Relaxed structures from a DFT study of H2 adsorbed on Ru(0001) precovered with 2.5 (EtCp) per nm²

They can include metastable forms and reference structures, such as a clean host or a free molecule. Learned potentials proposed many of the starting structures, and made any amorphous part.

A slab (C28H38Ru100), relaxed in rev-vdW-DF2 with the first 50 atoms held:
166
Lattice="13.5531 0 0 -6.7765 11.7373 0 0 0 25" pbc="T T F"
Ru 0 1.565 6
Ru 2.711 1.565 6
Ru 5.421 1.565 6
Ru 8.132 1.565 6
Ru 10.842 1.565 6
Ru -1.355 3.912 6
Ru 1.355 3.912 6
Ru 4.066 3.912 6
Ru 6.777 3.912 6
Ru 9.487 3.912 6
Ru -2.711 6.26 6
Ru 0 6.26 6
Ru 2.711 6.26 6
Ru 5.421 6.26 6
Ru 8.132 6.26 6
Ru -4.066 8.607 6
Ru -1.355 8.607 6
Ru 1.355 8.607 6
Ru 4.066 8.607 6
Ru 6.776 8.607 6
Ru -5.421 10.955 6
Ru -2.711 10.955 6
Ru 0 10.955 6
Ru 2.711 10.955 6
Ru 5.421 10.955 6
Ru 1.355 0.782 8.138
Ru 4.066 0.782 8.138
Ru 6.777 0.782 8.138
Ru 9.487 0.782 8.138
Ru 12.198 0.782 8.138
Ru 0 3.13 8.138
Ru 2.711 3.13 8.138
Ru 5.421 3.13 8.138
Ru 8.132 3.13 8.138
Ru 10.843 3.13 8.138
Ru -1.355 5.477 8.138
Ru 1.355 5.477 8.138
Ru 4.066 5.477 8.138
Ru 6.777 5.477 8.138
Ru 9.487 5.477 8.138
Ru -2.711 7.825 8.138
Ru 0 7.825 8.138
Ru 2.711 7.825 8.138
Ru 5.421 7.825 8.138
Ru 8.132 7.825 8.138
Ru -4.066 10.172 8.138
Ru -1.355 10.172 8.138
Ru 1.355 10.172 8.138
Ru 4.066 10.172 8.138
Ru 6.777 10.172 8.138
Ru 1.346 8.603 10.24
Ru 0.005 1.571 10.291
Ru 2.716 1.56 10.266
Ru 5.428 1.573 10.27
Ru 8.136 1.561 10.272
Ru 10.836 1.572 10.264
Ru -1.348 3.912 10.268
Ru 1.346 3.914 10.267
Ru 4.072 3.913 10.272
Ru 6.777 3.917 10.274
Ru 9.491 3.917 10.257
Ru -2.717 6.26 10.292
Ru 0.002 6.252 10.256
Ru 2.712 6.263 10.283
Ru 5.422 6.26 10.272
Ru 8.129 6.252 10.267
Ru -4.067 8.612 10.261
Ru -1.367 8.61 10.264
Ru 4.064 8.615 10.264
Ru 6.774 8.602 10.261
Ru -5.412 10.95 10.277
Ru -2.716 10.953 10.261
Ru 0.006 10.96 10.283
Ru 2.716 10.951 10.271
Ru 5.417 10.955 10.286
Ru 1.345 0.784 12.322
Ru 6.812 0.786 12.308
Ru 9.512 0.793 12.313
Ru 12.2 0.784 12.327
Ru 2.727 3.131 12.316
Ru 10.849 3.112 12.309
Ru 4.061 5.484 12.312
Ru 9.471 5.496 12.308
Ru -2.73 7.82 12.304
Ru -0.016 7.822 12.297
Ru 5.438 7.834 12.334
Ru 8.129 7.827 12.332
Ru 4.043 0.785 12.356
Ru -0.006 3.126 12.434
Ru 5.427 3.139 12.369
Ru 8.15 3.109 12.418
Ru -1.391 5.498 12.415
Ru 1.348 5.468 12.354
Ru 6.769 5.469 12.442
Ru 2.723 7.833 12.353
Ru -1.361 10.153 12.354
Ru 1.368 10.178 12.367
Ru 6.783 10.169 12.364
Ru -4.047 10.161 12.451
Ru 4.071 10.2 12.454
H 6.821 8.605 13.443
H 6.757 11.732 13.438
C 1.678 8.861 14.392
C -1.616 11.507 14.399
C 3.841 0.375 14.471
C 7.337 2.777 14.488
C 5.974 3.353 14.466
C -0.735 3.496 14.531
C 0.663 3.829 14.533
C 8.303 3.842 14.518
C -1.509 4.756 14.501
C 6.153 4.824 14.547
C 7.561 5.119 14.537
C 0.806 5.299 14.458
C -0.566 5.845 14.472
C 2.996 8.245 14.461
C -1.738 10.064 14.482
C 1.812 10.306 14.477
C 3.963 9.356 14.556
C -3.182 9.755 14.597
C 3.26 10.604 14.585
C -3.896 10.994 14.572
H 6.064 0.307 14.697
H 2.704 3.154 14.656
H 0.777 8.331 14.71
H 4.13 5.467 14.85
H 10.053 1 14.917
H 7.556 1.787 14.891
H 9.298 3.73 14.949
H -2.501 4.849 14.945
H -0.806 6.834 14.869
H -3.202 7.61 14.866
H 3.682 1.312 15.004
H 1.479 1.915 15.024
H -1.123 2.576 14.974
H 7.978 6.033 14.966
H 3.148 7.309 14.997
H 4.964 9.234 14.974
H -0.992 9.452 14.994
H 1.075 10.916 15.005
H -4.899 11.108 14.986
H 5.191 2.887 15.076
H 1.587 5.789 15.051
H 5.351 6.74 15.067
H 11.609 0.204 15.165
C 1.725 2.979 15.171
H -4.746 8.408 15.171
C 10.524 0.085 15.332
C 5.142 5.676 15.265
C -3.658 8.517 15.317
C 1.898 3.278 16.668
H 2.192 4.323 16.839
C 5.138 5.418 16.78
C -3.325 8.566 16.816
C 3.45 11.725 16.835
H 4.912 4.366 17.008
H -2.239 8.638 16.984
H 2.369 11.637 17.025
H 2.67 2.63 17.11
H 0.953 3.1 17.203
H 6.123 5.652 17.211
H 4.387 6.045 17.284
H -3.686 7.659 17.325
H -3.797 9.439 17.292
H 3.94 10.842 17.274
H 10.59 0.881 17.364

A slab (C28H38Ru100), relaxed in rev-vdW-DF2 with the first 50 atoms held:
166
Lattice="13.5531 0 0 -6.7765 11.7373 0 0 0 25" pbc="T T F"
Ru 0 1.565 6
Ru 2.711 1.565 6
Ru 5.421 1.565 6
Ru 8.132 1.565 6
Ru 10.842 1.565 6
Ru -1.355 3.912 6
Ru 1.355 3.912 6
Ru 4.066 3.912 6
Ru 6.777 3.912 6
Ru 9.487 3.912 6
Ru -2.711 6.26 6
Ru 0 6.26 6
Ru 2.711 6.26 6
Ru 5.421 6.26 6
Ru 8.132 6.26 6
Ru -4.066 8.607 6
Ru -1.355 8.607 6
Ru 1.355 8.607 6
Ru 4.066 8.607 6
Ru 6.776 8.607 6
Ru -5.421 10.955 6
Ru -2.711 10.955 6
Ru 0 10.955 6
Ru 2.711 10.955 6
Ru 5.421 10.955 6
Ru 1.355 0.782 8.138
Ru 4.066 0.782 8.138
Ru 6.777 0.782 8.138
Ru 9.487 0.782 8.138
Ru 12.198 0.782 8.138
Ru 0 3.13 8.138
Ru 2.711 3.13 8.138
Ru 5.421 3.13 8.138
Ru 8.132 3.13 8.138
Ru 10.843 3.13 8.138
Ru -1.355 5.477 8.138
Ru 1.355 5.477 8.138
Ru 4.066 5.477 8.138
Ru 6.777 5.477 8.138
Ru 9.487 5.477 8.138
Ru -2.711 7.825 8.138
Ru 0 7.825 8.138
Ru 2.711 7.825 8.138
Ru 5.421 7.825 8.138
Ru 8.132 7.825 8.138
Ru -4.066 10.172 8.138
Ru -1.355 10.172 8.138
Ru 1.355 10.172 8.138
Ru 4.066 10.172 8.138
Ru 6.777 10.172 8.138
Ru -1.353 3.915 10.24
Ru -0.008 1.565 10.269
Ru 2.702 1.572 10.275
Ru 5.425 1.556 10.263
Ru 8.13 1.556 10.282
Ru 10.845 1.559 10.263
Ru 1.35 3.922 10.302
Ru 4.063 3.916 10.272
Ru 6.772 3.904 10.268
Ru 9.484 3.903 10.278
Ru -2.714 6.258 10.27
Ru -0.001 6.258 10.265
Ru 2.705 6.26 10.264
Ru 5.431 6.257 10.263
Ru 8.135 6.266 10.264
Ru -4.063 8.605 10.257
Ru -1.355 8.609 10.287
Ru 1.356 8.604 10.271
Ru 4.069 8.602 10.279
Ru 6.789 8.602 10.288
Ru -5.416 10.959 10.257
Ru -2.701 10.959 10.269
Ru 0.003 10.954 10.259
Ru 2.701 10.957 10.252
Ru 5.419 10.958 10.284
Ru 1.351 0.76 12.337
Ru 9.474 0.751 12.321
Ru 2.701 3.114 12.312
Ru 8.153 3.1 12.31
Ru 10.856 3.108 12.346
Ru -1.348 5.488 12.309
Ru -2.683 7.837 12.311
Ru -0.033 7.833 12.319
Ru 5.435 7.843 12.324
Ru 2.692 7.85 12.349
Ru -1.346 10.145 12.311
Ru -4.062 10.166 12.329
Ru 1.371 10.185 12.312
Ru 4.052 10.178 12.326
Ru 4.069 0.767 12.37
Ru 12.184 0.759 12.428
Ru 0.011 3.116 12.405
Ru 5.444 3.122 12.352
Ru 1.363 5.492 12.434
Ru 4.052 5.47 12.37
Ru 6.78 5.497 12.354
Ru 9.509 5.475 12.355
Ru 8.161 7.81 12.447
Ru 6.782 10.163 12.36
Ru 6.786 0.761 12.467
H 5.417 9.448 13.436
H -5.384 10.912 13.439
C 4.324 2.054 14.422
C -1.007 3.431 14.447
C 8.27 5.029 14.407
C 3.815 6.863 14.428
C 4.495 0.621 14.502
C 6.628 1.612 14.549
C -0.001 2.394 14.496
C 5.634 2.702 14.457
C 11.211 2.813 14.461
C 3.509 5.449 14.486
C 9.461 5.85 14.49
C 7.088 5.884 14.462
C 2.581 7.625 14.491
C 5.947 0.347 14.591
C 12.834 1.104 14.555
C 11.428 1.356 14.565
C 2.035 5.34 14.566
C 1.48 6.663 14.601
C 7.592 7.27 14.567
C 9.022 7.256 14.597
H 9.44 0.498 14.683
H 3.402 2.559 14.728
H 8.253 3.973 14.697
H 4.777 7.288 14.721
H -0.836 4.444 14.811
H -0.18 7.999 14.902
H -2.67 8.313 14.885
H 2.529 8.617 14.947
H 13.278 0.198 14.969
H 7.607 1.758 15.009
H 0.975 2.521 14.97
H 10.4 3.28 15.028
H 5.793 3.63 15.01
H 4.155 4.739 15.005
H -3.166 5.509 14.96
H 6.195 5.578 15.01
H 7.008 8.085 14.998
H -0.857 9.982 15.023
H -3.021 11.7 14.964
H 1.54 4.498 15.053
H -0.583 6.305 15.138
H 0.741 10.721 15.148
H 3.973 11.139 15.121
C 10.417 0.449 15.218
H -4.118 9.285 15.158
C 0.209 7.047 15.314
C -3.69 8.281 15.318
C -0.328 10.89 15.367
C 10.19 0.803 16.696
H 9.785 1.82 16.81
C 0.453 7.203 16.825
C -3.598 7.975 16.821
C -0.545 11.074 16.877
H -3.141 6.99 17.002
H 1.213 7.972 17.028
H -1.613 11.207 17.108
H 9.478 0.102 17.157
H 6.766 0.225 17.245
H 11.135 0.753 17.257
H 0.808 6.256 17.26
H -0.475 7.492 17.339
H -4.597 7.971 17.282
H -2.985 8.732 17.335
H -0.183 10.198 17.436

A slab (C28H38Ru100), relaxed in rev-vdW-DF2 with the first 50 atoms held:
166
Lattice="13.5531 0 0 -6.7765 11.7373 0 0 0 25" pbc="T T F"
Ru 0 1.565 6
Ru 2.711 1.565 6
Ru 5.421 1.565 6
Ru 8.132 1.565 6
Ru 10.842 1.565 6
Ru -1.355 3.912 6
Ru 1.355 3.912 6
Ru 4.066 3.912 6
Ru 6.777 3.912 6
Ru 9.487 3.912 6
Ru -2.711 6.26 6
Ru 0 6.26 6
Ru 2.711 6.26 6
Ru 5.421 6.26 6
Ru 8.132 6.26 6
Ru -4.066 8.607 6
Ru -1.355 8.607 6
Ru 1.355 8.607 6
Ru 4.066 8.607 6
Ru 6.776 8.607 6
Ru -5.421 10.955 6
Ru -2.711 10.955 6
Ru 0 10.955 6
Ru 2.711 10.955 6
Ru 5.421 10.955 6
Ru 1.355 0.782 8.138
Ru 4.066 0.782 8.138
Ru 6.777 0.782 8.138
Ru 9.487 0.782 8.138
Ru 12.198 0.782 8.138
Ru 0 3.13 8.138
Ru 2.711 3.13 8.138
Ru 5.421 3.13 8.138
Ru 8.132 3.13 8.138
Ru 10.843 3.13 8.138
Ru -1.355 5.477 8.138
Ru 1.355 5.477 8.138
Ru 4.066 5.477 8.138
Ru 6.777 5.477 8.138
Ru 9.487 5.477 8.138
Ru -2.711 7.825 8.138
Ru 0 7.825 8.138
Ru 2.711 7.825 8.138
Ru 5.421 7.825 8.138
Ru 8.132 7.825 8.138
Ru -4.066 10.172 8.138
Ru -1.355 10.172 8.138
Ru 1.355 10.172 8.138
Ru 4.066 10.172 8.138
Ru 6.777 10.172 8.138
Ru 1.347 8.606 10.242
Ru 0.004 1.568 10.289
Ru 2.72 1.561 10.262
Ru 5.428 1.574 10.271
Ru 8.134 1.574 10.29
Ru 10.839 1.576 10.267
Ru -1.349 3.91 10.267
Ru 1.347 3.913 10.263
Ru 4.067 3.916 10.267
Ru 6.776 3.91 10.259
Ru 9.498 3.918 10.261
Ru -2.711 6.261 10.291
Ru 0.002 6.25 10.261
Ru 2.713 6.262 10.291
Ru 5.421 6.257 10.278
Ru 8.135 6.252 10.276
Ru -4.063 8.613 10.26
Ru -1.364 8.607 10.261
Ru 4.064 8.616 10.266
Ru 6.776 8.606 10.256
Ru -5.41 10.947 10.279
Ru -2.715 10.955 10.261
Ru 0.008 10.966 10.279
Ru 2.718 10.954 10.269
Ru 5.415 10.957 10.287
Ru 1.345 0.776 12.319
Ru 4.043 0.78 12.345
Ru 6.802 0.779 12.316
Ru 9.5 0.805 12.321
Ru 12.2 0.783 12.328
Ru 2.718 3.121 12.315
Ru 10.846 3.108 12.319
Ru 4.053 5.465 12.321
Ru 9.492 5.499 12.323
Ru -2.731 7.813 12.306
Ru -0.013 7.819 12.298
Ru 5.432 7.839 12.328
Ru 8.139 7.835 12.33
Ru 1.379 10.172 12.349
Ru -0.007 3.119 12.421
Ru 5.424 3.138 12.426
Ru 8.138 3.123 12.404
Ru -1.389 5.487 12.428
Ru 1.347 5.461 12.353
Ru 6.771 5.504 12.353
Ru 2.724 7.821 12.37
Ru -1.347 10.153 12.353
Ru 4.075 10.19 12.448
Ru 6.786 10.173 12.363
Ru -4.037 10.157 12.455
H 6.851 8.641 13.422
H 6.765 11.73 13.443
C 7.903 4.445 14.43
C 1.808 8.646 14.405
C -1.532 11.442 14.373
C 3.925 0.333 14.45
C 6.078 2.963 14.528
C 7.558 3.04 14.515
H 2.763 3.09 14.492
C -0.663 3.442 14.538
C 0.719 3.827 14.534
C 5.568 4.309 14.463
C -1.483 4.671 14.51
C 0.81 5.298 14.462
C 6.686 5.268 14.481
C -0.583 5.796 14.486
C 3.167 8.145 14.478
C -1.678 10.005 14.483
C 1.823 10.108 14.462
C 4.046 9.332 14.554
C -3.121 9.719 14.611
C 3.241 10.516 14.573
C -3.821 10.964 14.575
H 6.168 0.223 14.657
H 0.946 8.059 14.73
H 9.93 0.926 14.81
H 4.582 4.59 14.848
H 8.862 4.844 14.778
H -0.854 6.771 14.899
H -3.225 7.573 14.89
H 3.775 1.261 15.005
H 5.548 2.167 15.046
H 8.18 2.317 15.046
H -1.016 2.505 14.973
H -2.48 4.712 14.952
H 1.58 5.814 15.045
H 3.419 7.201 14.966
H 5.052 9.299 14.975
H -0.93 9.373 14.966
H 1.051 10.647 15.02
H -4.817 11.094 15.001
H 1.541 1.928 15.06
C 1.826 2.991 15.109
H 11.501 0.206 15.158
H 5.695 7.028 15.191
H 7.448 7.138 15.19
C 10.417 0.047 15.286
H -4.707 8.455 15.253
C 6.613 6.457 15.41
C -3.613 8.504 15.353
C 2.189 3.382 16.55
H 2.564 4.415 16.606
C 10.057 0.009 16.778
C -3.221 8.541 16.838
C 6.638 6.05 16.89
H 2.195 11.637 16.927
H 2.967 2.716 16.951
H -2.128 8.547 16.968
H 5.792 5.391 17.139
H 7.565 5.508 17.135
H 1.304 3.309 17.2
H 10.375 0.936 17.279
H -3.622 9.443 17.326
H 3.775 10.899 17.277
H -3.619 7.659 17.364
H 6.582 6.936 17.541

A slab (C28H38Ru100), relaxed in rev-vdW-DF2 with the first 50 atoms held:
166
Lattice="13.5531 0 0 -6.7765 11.7373 0 0 0 25" pbc="T T F"
Ru 0 1.565 6
Ru 2.711 1.565 6
Ru 5.421 1.565 6
Ru 8.132 1.565 6
Ru 10.842 1.565 6
Ru -1.355 3.912 6
Ru 1.355 3.912 6
Ru 4.066 3.912 6
Ru 6.777 3.912 6
Ru 9.487 3.912 6
Ru -2.711 6.26 6
Ru 0 6.26 6
Ru 2.711 6.26 6
Ru 5.421 6.26 6
Ru 8.132 6.26 6
Ru -4.066 8.607 6
Ru -1.355 8.607 6
Ru 1.355 8.607 6
Ru 4.066 8.607 6
Ru 6.776 8.607 6
Ru -5.421 10.955 6
Ru -2.711 10.955 6
Ru 0 10.955 6
Ru 2.711 10.955 6
Ru 5.421 10.955 6
Ru 1.355 0.782 8.138
Ru 4.066 0.782 8.138
Ru 6.777 0.782 8.138
Ru 9.487 0.782 8.138
Ru 12.198 0.782 8.138
Ru 0 3.13 8.138
Ru 2.711 3.13 8.138
Ru 5.421 3.13 8.138
Ru 8.132 3.13 8.138
Ru 10.843 3.13 8.138
Ru -1.355 5.477 8.138
Ru 1.355 5.477 8.138
Ru 4.066 5.477 8.138
Ru 6.777 5.477 8.138
Ru 9.487 5.477 8.138
Ru -2.711 7.825 8.138
Ru 0 7.825 8.138
Ru 2.711 7.825 8.138
Ru 5.421 7.825 8.138
Ru 8.132 7.825 8.138
Ru -4.066 10.172 8.138
Ru -1.355 10.172 8.138
Ru 1.355 10.172 8.138
Ru 4.066 10.172 8.138
Ru 6.777 10.172 8.138
Ru -2.715 6.258 10.239
Ru -0.007 1.561 10.269
Ru 2.706 1.567 10.264
Ru 5.413 1.565 10.261
Ru 8.136 1.563 10.272
Ru 10.85 1.566 10.266
Ru -1.358 3.911 10.262
Ru 1.355 3.911 10.297
Ru 4.067 3.901 10.274
Ru 6.78 3.917 10.283
Ru 9.491 3.914 10.291
Ru 0.004 6.264 10.277
Ru 2.714 6.253 10.265
Ru 5.419 6.263 10.261
Ru 8.134 6.269 10.27
Ru -4.076 8.608 10.264
Ru -1.361 8.615 10.276
Ru 1.363 8.608 10.261
Ru 4.059 8.598 10.285
Ru 6.776 8.606 10.281
Ru 2.701 10.945 10.266
Ru 5.417 10.95 10.275
Ru -5.428 10.959 10.256
Ru -2.716 10.96 10.286
Ru -0.004 10.961 10.271
Ru 1.355 0.765 12.319
Ru 2.671 3.131 12.329
Ru 8.128 3.145 12.314
Ru 0.011 3.158 12.322
Ru 1.371 5.443 12.333
Ru -1.344 5.463 12.308
Ru 4.085 5.479 12.318
Ru 6.754 5.508 12.319
Ru -2.736 7.824 12.347
Ru -0.013 7.809 12.336
Ru 5.413 7.827 12.324
Ru -4.085 10.202 12.321
Ru -1.389 10.17 12.313
Ru 4.104 10.15 12.313
Ru 6.781 10.167 12.319
Ru 4.055 0.781 12.439
Ru 6.76 0.764 12.362
Ru 9.485 0.792 12.35
Ru 12.226 0.762 12.4
Ru 10.85 3.108 12.422
Ru 5.418 3.153 12.372
Ru 9.472 5.466 12.401
Ru 2.725 7.801 12.435
Ru 8.101 7.848 12.449
Ru 1.386 10.145 12.39
C 11.059 0.367 14.442
C 6.451 2.257 14.425
C -3.318 6.141 14.446
C 0.326 9.13 14.432
C 4.799 0.591 14.539
C 6.262 0.813 14.473
C 9.835 1.17 14.453
C 12.228 1.22 14.532
C 4.151 1.875 14.52
C 10.281 2.58 14.512
C 11.716 2.607 14.517
C 5.172 2.943 14.512
C 8.837 5.773 14.489
C 8.057 7.027 14.536
C 1.696 7.236 14.486
C -3.204 7.61 14.454
C 0.299 7.677 14.457
C 1.706 9.59 14.495
C -4.583 8.136 14.55
C 2.573 8.378 14.572
H 7.385 2.738 14.738
H -0.527 9.74 14.744
H -4.392 10.289 14.749
H -2.516 5.493 14.814
H 4.304 11.064 14.776
H 3.145 2.046 14.91
H -1.248 3.433 14.921
H 1.987 6.248 14.854
H -0.494 7.101 14.936
H 6.956 0.168 15.018
H 8.961 0.846 15.025
H 0.748 1.474 15.025
H 9.68 3.361 14.974
H 4.067 4.724 14.976
H 8.464 4.865 14.965
H 7.062 7.082 14.984
H -2.409 8.091 15.034
H 4.578 9.059 15.036
H 1.974 10.499 15.039
H -2.416 11.449 15.013
H 5.819 4.904 15.08
H -6.608 11.548 15.117
H 4.31 7.338 15.247
H 7.581 9.624 15.165
C -0.109 0.85 15.346
C 4.991 4.211 15.313
C -4.89 9.43 15.255
C 3.838 8.324 15.402
H 1.312 4.009 15.607
H 1.328 4.055 16.361
C -4.476 9.406 16.733
C 4.926 3.957 16.826
H -3.389 9.276 16.846
C -0.345 1.012 16.855
C 3.568 8.55 16.896
H -0.625 2.046 17.106
H 4.085 3.295 17.081
H 3.13 9.543 17.078
H 12.396 0.351 17.197
H 5.851 3.48 17.185
H -4.757 10.347 17.229
H 2.864 7.797 17.286
H 8.582 8.577 17.262
H 0.563 0.76 17.424
H 4.793 4.901 17.377
H 4.5 8.48 17.477

A slab (C28H38Ru100), relaxed in rev-vdW-DF2 with the first 50 atoms held:
166
Lattice="13.5531 0 0 -6.7765 11.7373 0 0 0 27.5" pbc="T T F"
Ru 0 1.565 6
Ru 2.711 1.565 6
Ru 5.421 1.565 6
Ru 8.132 1.565 6
Ru 10.842 1.565 6
Ru -1.355 3.912 6
Ru 1.355 3.912 6
Ru 4.066 3.912 6
Ru 6.777 3.912 6
Ru 9.487 3.912 6
Ru -2.711 6.26 6
Ru 0 6.26 6
Ru 2.711 6.26 6
Ru 5.421 6.26 6
Ru 8.132 6.26 6
Ru -4.066 8.607 6
Ru -1.355 8.607 6
Ru 1.355 8.607 6
Ru 4.066 8.607 6
Ru 6.776 8.607 6
Ru -5.421 10.955 6
Ru -2.711 10.955 6
Ru 0 10.955 6
Ru 2.711 10.955 6
Ru 5.421 10.955 6
Ru 1.355 0.782 8.138
Ru 4.066 0.782 8.138
Ru 6.777 0.782 8.138
Ru 9.487 0.782 8.138
Ru 12.198 0.782 8.138
Ru 0 3.13 8.138
Ru 2.711 3.13 8.138
Ru 5.421 3.13 8.138
Ru 8.132 3.13 8.138
Ru 10.843 3.13 8.138
Ru -1.355 5.477 8.138
Ru 1.355 5.477 8.138
Ru 4.066 5.477 8.138
Ru 6.777 5.477 8.138
Ru 9.487 5.477 8.138
Ru -2.711 7.825 8.138
Ru 0 7.825 8.138
Ru 2.711 7.825 8.138
Ru 5.421 7.825 8.138
Ru 8.132 7.825 8.138
Ru -4.066 10.172 8.138
Ru -1.355 10.172 8.138
Ru 1.355 10.172 8.138
Ru 4.066 10.172 8.138
Ru 6.777 10.172 8.138
Ru 1.346 8.609 10.244
Ru 0.001 1.571 10.293
Ru 2.71 1.559 10.263
Ru 5.425 1.57 10.269
Ru 8.135 1.56 10.274
Ru 10.84 1.568 10.267
Ru -1.349 3.912 10.271
Ru 1.344 3.915 10.268
Ru 4.074 3.916 10.276
Ru 6.778 3.918 10.272
Ru 9.487 3.919 10.263
Ru -2.717 6.263 10.297
Ru 0 6.253 10.258
Ru 2.712 6.264 10.285
Ru 5.425 6.261 10.274
Ru 8.126 6.255 10.269
Ru -4.07 8.613 10.263
Ru -1.369 8.615 10.26
Ru 4.066 8.614 10.264
Ru 6.772 8.609 10.259
Ru 2.716 10.949 10.274
Ru -5.42 10.952 10.27
Ru -2.714 10.951 10.265
Ru 0.005 10.957 10.289
Ru 5.42 10.955 10.28
Ru 1.323 0.764 12.315
Ru 4.041 0.785 12.346
Ru 6.814 0.78 12.308
Ru 9.512 0.79 12.313
Ru 12.217 0.771 12.321
Ru 2.723 3.131 12.316
Ru 10.845 3.114 12.31
Ru 4.06 5.483 12.314
Ru 9.473 5.5 12.311
Ru -2.722 7.829 12.305
Ru -0.022 7.828 12.292
Ru 5.456 7.842 12.316
Ru 8.102 7.839 12.317
Ru 6.784 10.167 12.324
Ru -0.008 3.113 12.44
Ru 5.425 3.142 12.363
Ru 8.146 3.111 12.413
Ru -1.389 5.497 12.422
Ru 1.347 5.471 12.355
Ru 2.72 7.836 12.354
Ru -1.373 10.171 12.402
Ru 1.375 10.18 12.397
Ru 6.774 5.481 12.457
Ru -4.083 10.161 12.454
Ru 4.102 10.2 12.459
C 3.924 0.338 14.449
C 1.694 8.962 14.416
C -1.609 11.295 14.444
C 7.264 2.751 14.478
C 5.927 3.376 14.462
C -0.728 3.474 14.536
C 0.672 3.8 14.532
C 8.271 3.778 14.523
C -1.496 4.739 14.508
C 7.575 5.081 14.549
C 0.821 5.27 14.46
C -0.548 5.822 14.48
C 2.975 8.255 14.455
C 4.016 9.299 14.534
C -1.924 9.889 14.521
C 1.931 10.393 14.492
C -3.947 11.085 14.528
H 2.713 3.103 14.623
C 6.157 4.84 14.552
C -3.402 9.756 14.584
C 3.4 10.597 14.576
H 4.152 5.535 14.84
H 0.769 8.494 14.762
H -0.665 11.715 14.794
H 7.44 1.742 14.857
H -0.779 6.814 14.876
H 5.011 9.109 14.944
H -4.935 11.33 14.927
H 10.301 0.973 14.973
H 3.868 1.267 15.021
H 1.48 1.878 15.005
H -1.119 2.558 14.983
H 9.259 3.628 14.96
H -2.49 4.833 14.95
H 1.607 5.757 15.049
H 8.025 5.977 14.982
H 3.072 7.323 15.015
H -3.624 7.656 15.001
H -1.274 9.164 15.016
H 1.248 11.058 15.027
H 11.835 0.107 15.119
H 5.125 2.935 15.066
H 5.401 6.778 15.058
H 8.43 8.586 15.109
C 1.738 2.939 15.151
C 10.754 0.03 15.338
C 5.165 5.721 15.262
C -4.044 8.62 15.348
C 1.939 3.23 16.646
H 2.245 4.273 16.816
C 5.143 5.473 16.778
C -3.843 8.761 16.864
C 3.751 11.634 16.851
H 4.892 4.427 17.01
H 2.713 2.573 17.072
H -2.773 8.769 17.124
H 2.678 11.581 17.09
H 1.001 3.058 17.196
H 6.129 5.688 17.216
H -4.284 9.7 17.233
H 4.227 10.72 17.24
H 4.401 6.12 17.271
H 10.951 0.759 17.389
H -4.315 7.926 17.402
H 6.959 10.881 18.719
H 6.986 10.787 19.463
